Relaxed point defects in Pt4Zn5Mg3O16 (Cm)

Each is one defect in a periodic cell, named by the atoms that it adds and removes. Nearby atoms may have rearranged, and its site needn't be the most stable one. Unless it was free, the lattice is the bulk crystal's, which may come from another functional.

Mg in place of one Pt atom (Mg13O64Pt15Zn20, charge -2), loosely relaxed in r2SCAN:
112
Lattice="0 11.9642 0 -6.0952 5.9821 8.4818 6.1073 5.9821 8.5012" pbc="T T T"
O 0.027 1.641 2.007
O 0.005 10.3 2.021
Pt 1.497 3.029 2.125
O 0.036 4.41 2.07
O -0.007 7.609 2.08
Mg -1.535 3.033 2.17
Zn 0.026 5.885 3.375
Zn -0.014 12.077 3.363
O 1.623 3.043 4.13
O 1.628 8.925 4.115
O -1.649 8.957 4.112
O -1.648 2.99 4.158
Mg -2.979 13.458 4.235
Zn -3.027 4.469 4.252
Zn -3.099 7.453 4.314
Mg -3.014 10.49 4.269
Zn 2.99 10.48 4.336
O -1.649 11.937 4.26
O 1.629 11.957 4.286
Zn 2.977 13.448 4.323
O -1.61 6.009 4.394
O 1.677 5.993 4.361
Zn -0.012 8.951 5.208
Zn -0.064 14.972 5.192
Mg -1.501 11.963 6.24
O 3.049 4.618 6.337
O 3.046 7.355 6.335
O -3.059 10.593 6.329
Mg 1.517 11.957 6.275
O -3.056 13.314 6.321
O -3.026 4.646 6.394
O 0.018 4.627 6.439
Pt -1.524 5.984 6.409
Pt 1.56 5.985 6.384
O -3.02 7.338 6.392
O 0.019 7.346 6.439
O 0.004 10.531 6.435
O 3.074 10.611 6.404
Pt -4.548 11.961 6.371
Pt 4.57 11.966 6.419
O 3.071 13.317 6.398
O 0.014 13.378 6.445
Zn -3.035 14.943 7.345
Zn -3.059 8.984 7.4
Zn 3.14 8.956 7.447
Zn 3.054 14.969 7.397
O -4.741 5.974 8.371
O 1.431 5.967 8.424
O 4.746 5.979 8.389
Pt 0.009 10.438 8.434
O -4.675 11.963 8.409
O -1.356 11.957 8.366
O 1.35 11.962 8.369
Pt 0.001 13.47 8.434
O -1.406 5.979 8.452
Mg 0.02 7.423 8.496
Mg 6.072 10.506 8.539
O 4.681 11.987 8.453
O -4.71 14.955 8.542
Mg 0.007 16.499 8.483
O -4.717 8.974 8.555
O -1.38 8.968 8.559
O 1.394 8.97 8.551
O 4.733 8.97 8.579
O -1.382 14.949 8.557
O 1.383 14.948 8.561
O 4.719 14.959 8.562
Zn -3.053 11.942 9.433
Zn -3.064 17.961 9.431
Zn 3.035 11.893 9.472
Zn 3.045 18.019 9.485
O 0.001 10.313 10.515
O 0.006 13.625 10.528
O -3.058 7.632 10.616
O -0.011 7.585 10.576
Pt -1.527 8.949 10.611
Pt 1.561 8.936 10.602
O -3.034 10.327 10.641
O 3.011 10.318 10.589
O -3.037 13.601 10.638
O 3.041 13.623 10.611
Pt -4.565 14.924 10.594
Pt 4.568 14.935 10.612
Pt -1.533 14.974 10.608
Pt 1.54 14.986 10.612
O -3.056 16.289 10.608
O -0.004 16.325 10.576
O 3.062 16.302 10.644
O 3.036 7.59 10.661
Zn 0.009 11.932 11.932
Zn 0.021 17.976 11.905
O 1.628 8.923 12.605
O -1.642 8.96 12.611
O -1.637 14.969 12.61
O 1.634 15.002 12.612
Mg -3.019 10.488 12.762
O 1.668 11.95 12.781
O -1.658 11.965 12.756
Mg -3.012 13.443 12.772
O -1.633 17.944 12.879
O 1.682 17.945 12.85
Zn -0.001 14.967 13.728
Zn 0.009 20.925 13.694
Mg -1.498 11.977 14.754
Mg 1.531 11.963 14.771
O 0.008 10.543 14.925
O 0.014 13.387 14.926
O 0.014 16.591 14.934
O 0.019 19.309 14.921
Pt -0.008 13.491 16.942
Pt 0.01 22.416 16.922
Mg 0.013 19.387 16.977

Mg in place of one Pt atom (Mg13O64Pt15Zn20, charge -1, atomic moments summing to 0.9 μB), loosely relaxed in r2SCAN:
112
Lattice="0 11.9642 0 -6.0952 5.9821 8.4818 6.1073 5.9821 8.5012" pbc="T T T"
O 0.02 1.642 2.013
O 0.002 10.301 2.022
Mg -1.539 3.033 2.148
Pt 1.497 3.022 2.124
O 0.031 4.404 2.071
O -0.006 7.605 2.08
Zn 0.039 5.884 3.361
Zn -0.003 12.07 3.356
O 1.608 3.04 4.129
O -1.645 8.948 4.117
O 1.629 8.928 4.115
O -1.67 3.019 4.161
Zn -3.036 4.468 4.247
Mg -2.993 13.453 4.233
Zn -3.09 7.476 4.319
Mg -3.014 10.493 4.266
Zn 2.989 10.476 4.335
O -1.643 11.951 4.259
O 1.638 11.958 4.286
Zn 2.974 13.454 4.324
O -1.617 5.988 4.397
O 1.676 5.993 4.361
Zn 0 8.956 5.22
Zn -0.065 14.977 5.206
Mg -1.503 11.964 6.245
O 3.046 4.62 6.336
O 3.043 7.352 6.334
O -3.063 10.594 6.322
Mg 1.517 11.961 6.279
O -3.062 13.317 6.313
O -3.017 4.636 6.377
O 0.013 4.626 6.439
Pt -1.523 5.979 6.403
Pt 1.556 5.985 6.383
O -3.017 7.335 6.386
O 0.01 7.341 6.437
O 0.004 10.534 6.437
O 3.076 10.613 6.404
Pt -4.552 11.96 6.368
Pt 4.567 11.966 6.417
O 3.073 13.319 6.397
O 0.009 13.384 6.444
Zn -3.058 8.987 7.402
Zn 3.14 8.954 7.441
Zn -3.039 14.934 7.358
Zn 3.055 14.971 7.399
O -4.737 5.971 8.375
O -1.411 5.981 8.434
O 1.431 5.969 8.423
O 4.748 5.981 8.39
Pt 0.007 10.446 8.434
O -4.672 11.962 8.403
O -1.356 11.96 8.366
O 1.349 11.965 8.37
O 4.679 11.984 8.447
Pt 0 13.472 8.436
Mg 0.021 7.424 8.494
Mg 6.076 10.504 8.536
O -4.709 14.955 8.544
Mg 0.01 16.5 8.486
O -4.714 8.974 8.555
O -1.38 8.971 8.56
O 1.396 8.973 8.561
O 4.735 8.967 8.57
O -1.383 14.95 8.558
O 1.385 14.948 8.565
O 4.72 14.96 8.569
Zn -3.053 11.943 9.434
Zn -3.063 17.96 9.436
Zn 3.034 11.898 9.462
Zn 3.047 18.017 9.485
O 0 10.317 10.516
O 0.009 13.616 10.529
O -3.056 7.633 10.616
O -0.008 7.588 10.574
Pt 1.552 8.943 10.606
Pt -1.528 8.951 10.61
O -3.037 10.324 10.642
O 3.003 10.323 10.601
O -3.037 13.604 10.638
O 3.042 13.621 10.618
Pt -4.568 14.926 10.598
Pt 4.573 14.931 10.616
Pt -1.525 14.971 10.61
Pt 1.534 14.981 10.613
O -3.052 16.284 10.606
O -0.003 16.325 10.574
O 3.062 16.297 10.646
O 3.033 7.596 10.664
Zn 0.018 11.925 11.923
Zn 0.012 17.971 11.894
O 1.626 8.943 12.601
O -1.645 8.953 12.611
O -1.638 14.976 12.611
O 1.634 14.985 12.613
Mg -3.018 10.488 12.762
O 1.705 11.933 12.777
O -1.643 11.963 12.757
Mg -3.007 13.441 12.77
O 1.671 17.945 12.849
O -1.635 17.946 12.881
Zn -0.008 14.969 13.735
Zn -0.005 20.925 13.708
Mg -1.498 11.976 14.757
Mg 1.534 11.961 14.786
O 0.014 10.543 14.926
O 0.019 13.386 14.927
O 0.013 16.593 14.931
O 0.018 19.307 14.918
Pt 0.012 22.417 16.926
Pt 0.003 13.489 16.95
Mg 0.014 19.386 16.977

Zn in place of one O atom (Mg12O63Pt16Zn21, charge +2), loosely relaxed in r2SCAN:
112
Lattice="0 11.9642 0 -6.0952 5.9821 8.4818 6.1073 5.9821 8.5012" pbc="T T T"
Pt -1.41 3.009 2.027
Pt 1.426 3.018 2.036
O 0.004 4.419 1.994
O 0.011 7.569 2.024
O 0.021 10.254 1.986
Zn 0.009 5.999 3.393
Zn -0.019 13.254 3.537
Zn -0.019 10.772 3.968
O -1.506 2.947 4.067
O 1.538 2.986 4.073
O 1.575 9.028 4.088
O -1.484 9.109 4.08
Mg -3.018 10.506 4.238
O -1.498 12.045 4.214
O 1.429 12.055 4.224
Mg -3.007 13.474 4.238
Zn 3.065 10.479 4.294
Zn 3.023 13.471 4.286
O -1.625 6.006 4.398
O 1.653 5.994 4.37
Zn 0.028 8.752 5.359
Zn 0.011 15.079 5.37
O 3.044 4.603 6.314
O 3.043 7.35 6.32
O -3.019 10.627 6.273
O 3.06 10.637 6.331
Pt -4.525 11.984 6.317
Mg -1.507 12.003 6.29
Mg 1.533 11.999 6.289
O -3.032 13.344 6.277
O 3.071 13.327 6.339
O -3.01 4.619 6.352
Pt -1.535 5.974 6.432
Pt 1.576 5.97 6.411
O -3.008 7.342 6.361
O 0.019 10.524 6.389
O 0.019 4.644 6.507
O 0.022 7.288 6.525
O 0.015 13.402 6.452
Zn -3.011 9.009 7.343
Zn 3.042 8.981 7.353
Zn -3.023 14.939 7.371
Zn 3.057 14.962 7.385
O -4.75 6.016 8.378
O 1.454 5.966 8.448
O 4.776 6.016 8.385
Pt 0.018 10.434 8.415
O -4.642 11.989 8.358
O -1.337 11.953 8.37
O 1.37 11.955 8.374
O 4.698 11.989 8.393
O -1.411 5.964 8.464
Mg 0.017 7.403 8.541
O -4.713 9.027 8.496
O -1.372 8.967 8.535
O 1.401 8.962 8.538
O 4.743 9.029 8.506
Pt 0.016 13.473 8.451
O -4.7 14.956 8.511
O 4.732 14.953 8.526
Mg 0.019 16.498 8.534
O -1.368 14.941 8.563
O 1.399 14.942 8.568
Zn -3.034 11.953 9.414
Zn 3.069 11.954 9.417
Zn -3.066 17.949 9.434
Zn 3.093 17.951 9.438
O 0.016 10.276 10.488
O 0.029 13.622 10.527
Pt -4.551 14.898 10.546
O -3.112 7.65 10.589
O 0.01 7.611 10.585
O 3.136 7.639 10.618
Pt -1.541 8.943 10.587
Pt 1.568 8.938 10.587
O -3.05 10.293 10.611
O 3.076 10.283 10.602
O -3.021 13.592 10.635
O 3.063 13.608 10.625
Pt 4.597 14.908 10.562
Pt -1.51 14.961 10.61
Pt 1.558 14.976 10.612
O -3.056 16.27 10.61
O 0.017 16.314 10.596
O 3.102 16.289 10.633
Zn -0.018 11.944 11.917
Zn 0.028 17.958 11.885
O 1.677 8.944 12.587
O -1.646 8.97 12.584
O -1.623 14.947 12.612
O 1.694 14.993 12.613
Mg -3.032 10.482 12.74
O -1.675 11.952 12.739
Zn 3.021 10.493 12.78
O 1.643 11.954 12.76
Mg -3.004 13.433 12.755
Zn 2.993 13.426 12.799
O -1.661 17.957 12.818
O 1.72 17.965 12.789
Zn 0.032 14.965 13.687
Zn 0.014 20.949 13.667
Mg -1.5 11.959 14.738
Mg 1.541 11.959 14.768
Pt -1.521 17.963 14.842
O 0.021 10.556 14.908
O 0.028 13.381 14.935
O 0.031 16.611 14.852
O 0.028 19.31 14.859
Pt 0.02 13.552 16.935
Mg 0.031 16.557 16.89
Mg 0.031 19.403 16.91
Pt 0.02 22.433 16.897

Zn in place of one O atom (Mg12O63Pt16Zn21, charge -2), loosely relaxed in r2SCAN:
112
Lattice="0 11.9642 0 -6.0952 5.9821 8.4818 6.1073 5.9821 8.5012" pbc="T T T"
Pt 0.02 1.415 0.114
Mg 0.002 4.44 0.05
O 0.011 10.242 2.007
O 0.004 4.333 2.134
O 0.005 7.556 2.055
Pt -1.484 2.905 2.218
Pt 1.547 2.985 2.188
Zn 0.137 13.03 2.767
Zn 0.025 5.868 3.388
Zn -0.145 10.86 4.03
O 1.615 8.997 4.098
O -1.483 9.133 4.091
O 1.411 12.015 4.115
O -1.661 3.029 4.235
O 1.693 3.08 4.216
O -1.646 12.002 4.233
Mg -3.06 10.518 4.258
Zn 3.029 10.521 4.267
Mg -3.037 13.484 4.264
Zn 3.052 13.546 4.302
O 1.677 6.04 4.364
O -1.614 6.074 4.393
Zn 0.014 15.014 5.215
Zn 0.063 8.729 5.304
Mg 1.514 12.008 6.208
O 3.096 4.647 6.311
O 3.042 7.378 6.34
O 0.01 10.523 6.315
O -3.06 10.593 6.314
O 3.048 10.61 6.338
Mg -1.547 12.016 6.252
O -3.085 13.335 6.313
O 3.067 13.316 6.341
O 0.031 4.63 6.448
O -3.034 4.66 6.356
Pt -1.53 5.98 6.413
Pt 1.593 5.975 6.393
O -2.991 7.36 6.375
Pt -4.56 11.951 6.368
Pt 4.559 11.952 6.392
O 0.003 13.393 6.393
O 0.034 7.292 6.512
Zn -3.027 14.974 7.341
Zn 3.063 14.989 7.34
Zn -3.095 8.99 7.441
Zn 3.143 8.971 7.451
O -1.324 11.989 8.28
O 1.362 11.989 8.269
O -1.398 5.965 8.448
O 1.46 5.965 8.432
Pt 0.023 10.464 8.356
O -4.668 11.922 8.405
O 4.691 11.922 8.421
Pt 0.02 13.491 8.38
O -4.707 17.854 8.383
O 4.75 17.863 8.386
Mg 0.027 7.412 8.536
O -1.353 8.989 8.527
O 1.4 8.987 8.526
O -4.69 14.895 8.526
O 4.707 14.894 8.538
O -1.368 14.959 8.526
O 1.409 14.961 8.529
Mg 0.026 16.502 8.481
O -4.692 8.912 8.629
O 4.729 8.892 8.662
Zn -3.005 11.942 9.389
Zn 3.02 11.936 9.402
Zn -3.045 17.988 9.448
Zn 3.094 17.984 9.458
O 0.039 10.365 10.428
O 0.029 13.632 10.476
O 0.014 7.544 10.555
O -2.973 7.65 10.641
Pt -1.476 8.999 10.583
Pt 1.531 8.972 10.586
O 2.78 10.514 10.632
O -3.009 13.612 10.62
O 3.046 13.62 10.613
Pt -4.552 14.891 10.566
Pt 4.589 14.901 10.581
Pt -1.511 14.989 10.581
Pt 1.557 14.995 10.583
O -3.064 16.287 10.594
O 0.02 16.34 10.552
O 3.102 16.303 10.634
O 3.017 7.608 10.682
O -2.678 10.579 10.659
Zn -0.008 11.961 11.896
Zn -0.001 17.985 11.863
O 1.632 8.944 12.587
O -1.576 9.016 12.586
O -1.624 15.013 12.573
O 1.686 15.012 12.576
Zn 3.018 10.525 12.712
Mg -2.958 10.555 12.691
O -1.633 12.035 12.788
O 1.634 11.968 12.792
Zn 2.954 13.431 12.808
Mg -2.974 13.473 12.767
O -1.675 17.978 12.848
O 1.653 17.957 12.841
Zn 0.02 14.922 13.692
Zn 0.032 20.94 13.691
Mg -1.438 12.044 14.754
Mg 1.502 12.021 14.776
O 0.045 13.392 14.778
O 0.029 10.525 14.921
O 0.005 16.58 14.923
O 0.006 19.291 14.911
Pt 0.021 22.357 16.896
Mg 0.018 19.335 16.962

Zn in place of one O atom (Mg12O63Pt16Zn21, charge +1, atomic moments summing to 1 μB), loosely relaxed in r2SCAN:
112
Lattice="0 11.9642 0 -6.0952 5.9821 8.4818 6.1073 5.9821 8.5012" pbc="T T T"
Pt -1.439 2.954 2.042
O 0.003 4.374 2.016
O 0.012 7.565 2.031
O 0.021 10.253 1.992
Pt 1.454 2.963 2.054
Zn 0.01 5.93 3.366
Zn -0.018 13.238 3.444
Zn -0.03 10.779 3.974
O -1.534 2.941 4.084
O 1.571 2.986 4.093
O 1.585 9.022 4.09
O -1.482 9.114 4.082
Mg -3.02 10.509 4.241
O -1.508 12.043 4.208
O 1.432 12.046 4.215
Mg -3.019 13.479 4.238
Zn 3.06 10.493 4.293
Zn 3.034 13.483 4.288
O -1.621 6.016 4.391
O 1.651 6.001 4.362
Zn 0.011 15.073 5.333
Zn 0.036 8.747 5.35
O -3.011 4.62 6.34
O 3.047 4.607 6.303
O 3.039 7.355 6.324
O -3.019 10.624 6.277
O 3.059 10.633 6.335
Pt -4.528 11.975 6.331
Mg -1.507 12.01 6.278
Mg 1.533 12.005 6.276
O -3.041 13.341 6.278
O 3.078 13.325 6.342
Pt -1.533 5.972 6.422
Pt 1.575 5.968 6.4
O -3.004 7.344 6.361
O 0.019 10.524 6.374
Pt 4.576 11.974 6.375
O 0.016 13.407 6.442
O 0.02 4.638 6.491
O 0.023 7.287 6.521
Zn -3.021 9.007 7.358
Zn 3.051 8.981 7.373
Zn -3.023 14.943 7.362
Zn 3.058 14.969 7.374
O -1.332 11.971 8.346
O -4.745 6 8.383
O 1.452 5.964 8.438
O 4.767 5.998 8.387
Pt 0.016 10.449 8.404
O -4.641 11.981 8.369
O 1.366 11.969 8.351
O 4.693 11.981 8.406
Pt 0.018 13.482 8.438
O -1.411 5.962 8.454
Mg 0.016 7.404 8.542
O -4.706 9 8.51
O -1.367 8.975 8.531
O 1.394 8.971 8.537
O 4.732 9.003 8.519
O 4.729 14.945 8.529
O -4.698 14.95 8.514
Mg 0.019 16.5 8.523
O -1.371 14.949 8.558
O 1.404 14.952 8.564
Zn -3.021 11.936 9.423
Zn 3.054 11.938 9.431
Zn -3.06 17.957 9.437
Zn 3.085 17.957 9.441
O 0.018 10.305 10.476
O 0.028 13.627 10.518
O -3.056 7.637 10.601
O 0.011 7.59 10.577
O 3.082 7.623 10.627
Pt -1.527 8.962 10.584
Pt 1.556 8.953 10.588
O -2.944 10.38 10.623
O 2.981 10.364 10.622
O -3.016 13.602 10.634
O 3.058 13.618 10.625
Pt -4.553 14.895 10.551
Pt 4.6 14.906 10.567
Pt -1.506 14.967 10.607
Pt 1.552 14.983 10.609
O -3.057 16.271 10.61
O 0.017 16.324 10.589
O 3.102 16.288 10.634
Zn -0.019 11.946 11.906
Zn 0.026 17.973 11.878
O 1.662 8.948 12.589
O -1.626 8.981 12.584
O -1.621 14.959 12.61
O 1.69 14.997 12.611
Mg -3.019 10.498 12.71
Zn 3.021 10.506 12.747
O -1.662 11.976 12.76
O 1.629 11.969 12.778
Mg -3.002 13.44 12.757
Zn 2.987 13.425 12.798
O -1.656 17.959 12.831
O 1.711 17.96 12.802
Zn 0.028 14.957 13.7
Zn 0.016 20.946 13.675
Mg -1.497 11.965 14.744
Mg 1.539 11.96 14.774
O 0.02 10.551 14.917
O 0.03 13.377 14.934
O 0.03 16.6 14.88
O 0.028 19.304 14.873
Pt 0.016 13.535 16.946
Mg 0.029 16.533 16.938
Mg 0.03 19.39 16.922
Pt 0.02 22.423 16.902

Zn in place of one O atom (Mg12O63Pt16Zn21, charge -1, atomic moments summing to 0.9 μB), loosely relaxed in r2SCAN:
112
Lattice="0 11.9642 0 -6.0952 5.9821 8.4818 6.1073 5.9821 8.5012" pbc="T T T"
Pt 0.005 1.498 0.029
Mg 0.011 4.488 0.035
O 0.013 7.569 2.049
O 0.023 10.255 2.006
O 0.003 4.312 2.099
Pt -1.482 2.891 2.154
Pt 1.502 2.911 2.152
Zn 0.019 13.108 3.117
Zn 0.017 5.848 3.373
Zn -0.076 10.781 4.044
O 1.608 9.002 4.095
O -1.469 9.135 4.089
O -1.633 3.008 4.18
O 1.658 3.028 4.179
Mg -3.032 10.523 4.243
O -1.546 12.044 4.19
O 1.423 12.014 4.173
Zn 3.049 10.509 4.285
Mg -3.037 13.495 4.25
Zn 3.056 13.515 4.305
O 1.663 6.025 4.361
O -1.615 6.06 4.388
Zn 0.008 15.032 5.245
Zn 0.067 8.702 5.323
Mg 1.53 12.008 6.239
O -3.031 4.645 6.339
O 3.075 4.627 6.3
O 3.033 7.367 6.332
O 0.018 10.518 6.331
O -3.031 10.612 6.289
O 3.059 10.618 6.343
Mg -1.52 12.025 6.25
O -3.063 13.339 6.292
Pt -1.534 5.972 6.412
Pt 1.583 5.964 6.393
O -2.996 7.354 6.364
Pt -4.544 11.96 6.356
Pt 4.577 11.957 6.396
O 3.083 13.317 6.351
O 0.015 13.401 6.412
O 0.022 4.624 6.457
O 0.027 7.279 6.524
Zn -3.026 14.968 7.343
Zn -3.073 8.998 7.409
Zn 3.101 8.972 7.425
Zn 3.064 14.984 7.355
O -1.325 11.99 8.29
O 1.36 11.987 8.295
O -4.724 5.942 8.381
O 4.749 5.941 8.385
O -1.409 5.959 8.446
O 1.452 5.961 8.431
Pt 0.015 10.46 8.373
O 4.697 11.949 8.425
O -4.655 11.951 8.391
Pt 0.019 13.492 8.402
Mg 0.016 7.406 8.543
O -1.362 8.985 8.522
O 1.387 8.981 8.526
O -4.69 14.925 8.522
O 4.717 14.919 8.539
O -1.372 14.96 8.536
O 1.408 14.963 8.542
Mg 0.02 16.502 8.492
O -4.693 8.945 8.588
O 4.717 8.941 8.607
Zn -3.003 11.936 9.397
Zn 3.031 11.94 9.414
Zn -3.058 17.977 9.439
Zn 3.086 17.977 9.443
O 0.021 10.352 10.439
O 0.03 13.642 10.491
O -2.987 7.627 10.635
O 0.008 7.559 10.564
Pt -1.503 8.992 10.578
Pt 1.531 8.976 10.582
O -2.767 10.524 10.642
O 2.819 10.489 10.627
O -3.008 13.614 10.622
O 3.053 13.63 10.617
Pt -4.547 14.898 10.557
Pt 4.599 14.911 10.575
Pt -1.507 14.981 10.587
Pt 1.557 14.997 10.591
O -3.055 16.281 10.606
O 0.018 16.339 10.564
O 3.103 16.3 10.636
O 3.013 7.609 10.66
Zn -0.017 11.948 11.894
Zn 0.017 17.989 11.869
O -1.594 9.004 12.582
O 1.63 8.952 12.585
O -1.618 14.992 12.584
O 1.693 15.017 12.588
Mg -2.984 10.532 12.682
Zn 3.015 10.526 12.708
O -1.643 12.013 12.78
O 1.624 11.978 12.786
Zn 2.962 13.429 12.8
Mg -2.981 13.457 12.761
O 1.688 17.961 12.826
O -1.655 17.966 12.852
Zn 0.027 14.936 13.7
Zn 0.021 20.946 13.689
Mg -1.467 12.007 14.75
Mg 1.514 11.995 14.773
O 0.034 13.374 14.809
O 0.022 10.535 14.925
O 0.024 16.584 14.917
O 0.021 19.297 14.901
Mg 0.026 19.361 16.95
Pt 0.021 22.392 16.903

Zn in place of one Pt atom (Mg12O64Pt15Zn21, charge -2), loosely relaxed in r2SCAN:
112
Lattice="0 11.9642 0 -6.0952 5.9821 8.4818 6.1073 5.9821 8.5012" pbc="T T T"
O -0.052 1.619 2.005
O 0.003 10.297 2.021
Pt -1.514 3.008 2.114
O -0.084 4.419 2.069
O -0.007 7.605 2.08
Zn 1.53 3.057 2.205
Zn -0.011 5.886 3.382
Zn -0.036 12.062 3.36
O -1.642 3.001 4.123
O 1.632 8.922 4.118
O -1.643 8.961 4.108
O 1.641 3.04 4.19
Zn -3.091 4.496 4.318
Zn -3.101 7.468 4.33
Mg -3.018 10.486 4.278
Zn 2.99 10.491 4.317
O 1.603 11.93 4.274
O -1.672 11.956 4.268
Mg -3.013 13.438 4.267
Zn 2.931 13.465 4.259
O -1.643 5.992 4.399
O 1.654 6 4.353
Zn -0.009 8.953 5.208
Zn 0.033 14.969 5.194
Mg -1.503 11.955 6.248
O 3.058 4.639 6.34
O 3.043 7.358 6.334
O -3.057 10.595 6.331
Mg 1.518 11.968 6.261
O -3.053 13.331 6.322
O -3.025 4.633 6.397
O 0.013 4.627 6.437
Pt -1.527 5.984 6.414
Pt 1.558 5.985 6.378
O -3.02 7.341 6.397
O 0.013 7.343 6.436
O 0.013 10.532 6.433
O 3.076 10.613 6.399
Pt -4.543 11.964 6.373
Pt 4.573 11.965 6.412
O 3.076 13.307 6.384
O 0.001 13.377 6.443
Zn -3.118 8.987 7.444
Zn 3.07 8.964 7.406
Zn -3.04 14.94 7.388
Zn 3.054 14.97 7.352
O -4.736 5.98 8.384
O -1.394 5.966 8.447
O 1.441 5.978 8.426
O 4.75 5.97 8.377
Pt 0.004 10.442 8.434
O -4.649 11.981 8.414
O -1.338 11.963 8.353
O 1.369 11.959 8.374
O 4.707 11.963 8.444
Pt 0.011 13.47 8.431
Mg 0.005 7.421 8.494
O -1.376 8.972 8.545
Mg -6.055 10.502 8.522
Mg -6.086 13.403 8.475
O -4.708 14.953 8.548
Mg 0.017 16.498 8.482
O -4.728 8.968 8.556
O 1.392 8.967 8.562
O 4.721 8.969 8.566
O -1.372 14.945 8.555
O 1.395 14.95 8.558
O 4.722 14.957 8.556
Zn 3.07 11.942 9.44
Zn 3.078 17.956 9.439
Zn -3.02 11.889 9.457
Zn -3.031 18.011 9.474
O 0.03 10.32 10.514
O 0.019 13.623 10.524
O -2.993 7.597 10.633
O 0.018 7.579 10.574
Pt -1.531 8.95 10.593
Pt 1.539 8.936 10.614
O -2.967 10.349 10.624
O 3.038 10.311 10.623
O -3.033 13.602 10.634
O 3.044 13.618 10.614
Pt -4.561 14.92 10.598
Pt 4.574 14.932 10.608
Pt -1.528 14.969 10.607
Pt 1.543 14.986 10.609
O -3.052 16.28 10.601
O 0.003 16.323 10.573
O 3.066 16.306 10.647
O 3.058 7.604 10.654
Zn -0.017 11.936 11.926
Zn -0.006 17.973 11.904
O 1.639 8.923 12.615
O -1.622 8.966 12.597
O -1.633 14.97 12.61
O 1.637 15.002 12.61
Mg -3.038 10.47 12.727
O -1.667 11.972 12.769
O 1.648 11.962 12.779
Mg -3.014 13.439 12.763
O 1.667 17.941 12.845
O -1.649 17.949 12.881
Zn 0.005 14.966 13.729
Zn -0.011 20.924 13.696
Mg -1.493 11.975 14.749
Mg 1.531 11.977 14.782
O 0.023 10.543 14.926
O 0.024 13.389 14.929
O 0.022 16.591 14.934
O 0.02 19.308 14.92
Pt 0.024 13.49 16.949
Pt 0.016 22.414 16.922

Pt in place of one O atom (Mg12O63Pt17Zn20, charge +2), loosely relaxed in r2SCAN:
112
Lattice="0 11.9642 0 -6.0952 5.9821 8.4818 6.1073 5.9821 8.5012" pbc="T T T"
Mg -0.001 7.409 0.018
O -0.025 1.634 1.98
O 0.011 10.325 2.049
O -0.012 4.319 2.088
O 0.011 7.607 2.109
Pt -1.521 8.953 2.122
Pt 1.512 2.963 2.206
Pt 1.537 8.957 2.151
Zn -0.144 11.995 3.29
Zn 0.001 5.935 3.386
O -1.849 3.003 4.014
O -1.619 8.959 4.12
O 1.671 9.01 4.149
O 1.68 5.906 4.328
Zn -3.067 7.469 4.326
Mg -3.02 10.464 4.273
O -1.712 11.966 4.262
O 1.439 12.488 4.331
O -1.632 5.958 4.377
Pt 1.029 14.436 4.692
Zn -0.002 8.978 5.225
Zn -1.173 15.114 5.777
Mg -1.529 11.932 6.239
O 3.05 4.601 6.288
O 3.055 7.333 6.309
O -3.048 10.582 6.321
Mg 1.559 11.965 6.318
O -3.044 13.359 6.304
O -2.821 16.409 6.325
O 0.043 4.606 6.42
Pt -1.486 5.981 6.39
Pt 1.578 5.975 6.355
O -3.005 7.287 6.392
O 0.029 7.35 6.409
O 0.033 10.591 6.411
O 3.075 10.606 6.375
Pt 4.613 11.922 6.442
Pt -4.529 11.95 6.373
O 3.132 13.282 6.416
O -0.072 13.493 6.433
Zn 3.062 8.934 7.392
Zn -3.051 8.963 7.377
Zn 3.063 14.968 7.383
Zn -3.151 14.856 7.53
O -4.706 5.956 8.361
O -1.375 5.98 8.431
O 1.453 5.994 8.39
O 4.773 5.977 8.355
Pt 0.007 10.463 8.414
O -4.642 11.972 8.417
O -1.351 11.979 8.364
O 1.358 11.985 8.368
Pt 0.007 13.495 8.444
Mg 0.022 7.435 8.457
O -4.678 8.956 8.517
O -1.372 8.983 8.539
O 1.386 8.985 8.518
O 4.756 8.955 8.519
Mg -6.03 10.491 8.486
O 4.729 11.932 8.46
Mg 0.044 16.519 8.502
O -4.744 14.938 8.604
O -1.381 14.967 8.551
O 1.4 14.958 8.554
O 4.724 14.964 8.573
Zn 3.063 11.979 9.408
Zn 3.079 17.92 9.4
Zn -3.016 17.953 9.425
Zn -3.033 11.926 9.453
O -0.013 7.583 10.545
Pt 4.545 8.973 10.549
O -0.002 10.307 10.486
O 3.021 10.29 10.528
O 0.025 13.616 10.506
O 3.033 7.609 10.574
Pt -1.524 8.947 10.578
Pt 1.508 8.93 10.563
O -3.034 13.614 10.649
O 3.066 13.618 10.607
Pt -1.509 14.966 10.611
Pt 1.559 14.977 10.604
O 0.018 16.313 10.567
O 3.077 16.298 10.637
O -3.032 7.606 10.652
O -3.052 10.287 10.681
O -3.042 16.302 10.66
Zn 0.014 11.973 11.887
Zn 0.032 17.916 11.853
O 1.57 8.903 12.565
O -1.608 8.982 12.59
O -1.561 14.892 12.609
O 1.673 14.977 12.596
Mg -2.909 10.527 12.729
Zn 2.916 10.51 12.682
O -1.623 11.979 12.745
Mg 2.994 19.378 12.704
O 1.655 11.972 12.778
Mg -2.997 13.416 12.751
O 1.649 17.903 12.847
Zn -2.785 19.399 12.805
Zn -2.935 16.332 12.865
O -1.608 17.845 12.886
Zn 0.076 14.945 13.721
Zn 0.022 20.908 13.737
Mg -1.464 11.967 14.733
Mg 1.553 11.945 14.766
O 0.059 13.365 14.91
O 0.065 16.562 14.933
O 0.031 19.282 14.94
O 0.051 22.486 14.939
Pt 0.048 13.472 16.898
Pt 0.016 22.414 16.931
